Relaxed structures: Fm-3m YH2(111) on R-3m Bi2Te3(0001)

4 cells of YH2(111) on 3 of Bi2Te3(0001), with [1-10] along [10-10]; the film is strained by +3.6% and +3.6% in the plane and −1.0% along its normal. The learned potential PET-MAD placed the film on the substrate, for up to three pairs of terminations. DFT then relaxed up to 6 Å on each side of the interface, with the rest of the substrate held and the rest of the film rigid, and the same atoms of each slab alone.

The interface (18 Bi, 32 H, 27 Te and 16 Y atoms), relaxed in r2SCAN+rVV10:
93
Lattice="0 7.6092 0 -6.5898 -3.8046 0 0 0 56" pbc="T T F"
Te -6.583 -3.8 7.437
Te -4.386 0.005 7.437
Te -2.189 3.81 7.437
Bi -4.386 -2.531 9.144
Bi -6.583 1.273 9.144
Bi -2.19 1.273 9.144
Te -6.586 -1.264 11.208
Te -2.193 -1.264 11.208
Te -4.39 2.54 11.208
Bi -4.393 0 13.245
Bi 0 0 13.245
Bi -2.197 3.805 13.245
Te -4.393 -2.536 14.964
Te -2.197 1.268 14.964
Te 0 5.073 14.964
Te -2.197 -1.268 17.976
Te -4.393 2.536 17.976
Te 0 2.536 17.976
Bi -4.393 0 19.695
Bi 0 0 19.695
Bi -2.197 3.805 19.695
Te -4.393 -2.536 21.734
Te -2.197 1.268 21.734
Te 0 5.073 21.734
Bi -2.197 -1.268 23.772
Bi -4.393 2.536 23.772
Bi 0 2.536 23.772
Te -4.393 0 25.491
Te 0 0 25.491
Te -2.197 3.805 25.491
Te -4.393 -2.536 28.503
Te -2.197 1.268 28.503
Te 0 5.073 28.503
Bi -2.197 -1.268 30.223
Bi -4.393 2.536 30.223
Bi 0 2.536 30.223
Te -6.576 -3.763 32.119
Te -2.27 3.793 32.237
Te -4.403 0.018 32.363
Bi -2.153 0.814 34.08
Bi -4.158 4.806 34.411
Bi -1.179 5.504 34.627
Te -4.328 2.344 36.076
Te -6.509 -1.362 36.792
Te -2.134 6.352 37.306
H -5.387 0.641 38.89
H -2.15 2.505 38.994
H -5.391 4.362 38.988
Y -4.453 -1.306 39.108
Y -0.948 0.714 39.128
Y -4.313 2.504 39.103
Y -0.946 4.302 39.102
H -3.226 0.599 39.848
H -3.219 4.398 39.848
H -6.496 2.489 39.855
H -6.507 -1.294 39.978
H -2.115 6.296 40.837
H -4.41 -1.314 41.375
H -0.982 0.674 41.388
H -4.314 2.503 41.39
H -0.989 4.317 41.371
Y -3.191 0.516 42.092
Y -3.182 4.467 42.09
Y -0.007 6.293 42.092
Y -6.51 -1.3 42.173
H -5.409 0.615 42.793
H -2.152 2.492 42.789
H -5.412 4.374 42.792
H -2.128 6.296 42.937
H -6.52 -1.309 44.352
H -3.225 0.593 44.352
H -6.52 2.495 44.352
H -3.225 4.397 44.352
Y -5.422 0.59 45.07
Y -2.127 2.493 45.07
Y -5.422 4.395 45.07
Y -2.127 6.297 45.07
H -4.322 -1.307 45.8
H -1.027 0.595 45.8
H -4.322 2.498 45.8
H -1.027 4.4 45.8
H -5.421 0.6 47.377
H -2.126 2.503 47.377
H -5.421 4.405 47.377
H -2.126 6.307 47.377
Y -4.318 -1.305 47.986
Y -1.023 0.597 47.986
Y -4.318 2.499 47.986
Y -1.023 4.402 47.986
H -6.508 -1.297 48.883
H -3.213 0.606 48.883
H -6.508 2.508 48.883
H -3.213 4.41 48.883

The strained slab of Fm-3m YH2(111) alone (32 H and 16 Y atoms), relaxed in r2SCAN+rVV10:
48
Lattice="0 7.6092 0 -6.5898 -3.8046 0 0 0 24" pbc="T T F"
H -5.503 0.624 6.764
H -2.209 2.526 6.764
H -5.503 4.428 6.764
H -2.209 6.331 6.764
Y -4.406 -1.279 7.666
Y -1.111 0.623 7.666
Y -4.406 2.525 7.666
Y -1.111 4.428 7.666
H -3.307 0.624 8.226
H -0.012 2.526 8.226
H -3.307 4.428 8.226
H -0.012 6.331 8.226
H -4.405 -1.278 9.828
H -1.11 0.624 9.828
H -4.405 2.526 9.828
H -1.11 4.428 9.828
Y -3.307 0.624 10.514
Y -0.012 2.527 10.514
Y -3.307 4.429 10.514
Y -0.012 6.331 10.514
H -5.505 0.622 11.258
H -2.21 2.524 11.258
H -5.505 4.427 11.258
H -2.21 6.329 11.258
H -3.307 0.626 12.764
H -0.012 2.528 12.764
H -3.307 4.43 12.764
H -0.012 6.333 12.764
Y -5.503 0.623 13.483
Y -2.209 2.526 13.483
Y -5.503 4.428 13.483
Y -2.209 6.33 13.483
H -4.403 -1.274 14.212
H -1.108 0.628 14.212
H -4.403 2.531 14.212
H -1.108 4.433 14.212
H -5.502 -3.171 15.789
H -2.207 -1.269 15.789
H -5.502 0.633 15.789
H -2.207 2.535 15.789
Y -4.399 -1.272 16.399
Y -1.104 0.63 16.399
Y -4.399 2.532 16.399
Y -1.104 4.435 16.399
H -3.294 0.639 17.295
H 0 2.541 17.295
H -3.294 4.443 17.295
H 0 6.346 17.295
